Relaxed point defects in Y2PtGe (P21/m)

Each is one defect in a periodic cell, named by the atoms that it adds and removes. Nearby atoms may have rearranged, and its site needn't be the most stable one. Unless it was free, the lattice is the bulk crystal's, which may come from another functional.

One interstitial Cu atom (CuGe16Pt16Y32), relaxed in r2SCAN with the lattice free:
65
Lattice="-11.609 0 0.0189 -8.8815 -8.6048 -7.363 8.8815 -8.6048 7.363" pbc="T T T"
Ge -13.41 -9.692 -5.812
Ge -7.599 -9.715 -5.844
Pt -17.516 -7.548 -5.198
Pt -11.716 -7.548 -5.224
Y -14.685 -11.866 -4.091
Y -8.857 -11.873 -4.1
Y -14.669 -7.548 -4.067
Y -8.843 -7.548 -4.134
Y -11.688 -9.69 -3.24
Y -5.897 -9.708 -3.248
Y -11.688 -5.406 -3.24
Y -5.897 -5.387 -3.248
Pt -8.816 -9.727 -2.163
Pt -8.816 -5.368 -2.163
Pt -8.864 -13.988 -2.076
Pt -3.067 -14.018 -2.139
Pt -3.039 -9.719 -2.127
Pt -3.039 -5.376 -2.127
Ge -12.968 -11.906 -1.569
Ge -12.968 -3.189 -1.569
Ge -7.173 -11.862 -1.507
Ge -12.956 -7.548 -1.493
Ge -7.103 -7.548 -1.534
Ge -7.173 -3.234 -1.507
Y -9.956 -7.548 -0.742
Y -10.118 -16.152 -0.575
Y -4.298 -16.152 -0.603
Y -4.326 -11.887 -0.626
Y -10.109 -11.843 -0.603
Y -4.265 -7.548 -0.612
Y -10.109 -3.252 -0.603
Y -4.326 -3.208 -0.626
Y -7.393 -14.003 0.649
Y -1.594 -14.001 0.626
Y -1.667 -9.931 0.584
Y -7.399 -9.701 0.63
Y -7.399 -5.394 0.63
Y -1.667 -5.164 0.584
Y -7.393 -1.092 0.649
Y -1.594 -1.094 0.626
Cu -0.516 -7.548 0.814
Ge 1.283 -13.985 1.519
Ge -4.529 -9.697 1.537
Ge 1.208 -9.608 1.475
Ge 1.208 -5.487 1.475
Ge -4.529 -5.398 1.537
Ge -4.528 -14.008 1.551
Pt -8.641 -11.849 2.149
Pt -8.614 -7.548 2.148
Pt -2.847 -7.548 2.059
Pt -8.641 -3.246 2.149
Pt -2.871 -11.89 2.184
Pt -2.871 -3.205 2.184
Y -5.803 -11.834 3.272
Y 0.024 -11.827 3.263
Y -5.806 -7.548 3.259
Y 0.078 -7.548 3.429
Y -2.824 -9.655 4.1
Y 2.97 -9.688 4.105
Y -2.824 -5.44 4.1
Y 2.97 -5.407 4.105
Pt 5.814 -9.682 5.224
Pt 0.018 -9.712 5.287
Ge -4.106 -7.548 5.865
Ge 1.725 -7.548 5.922
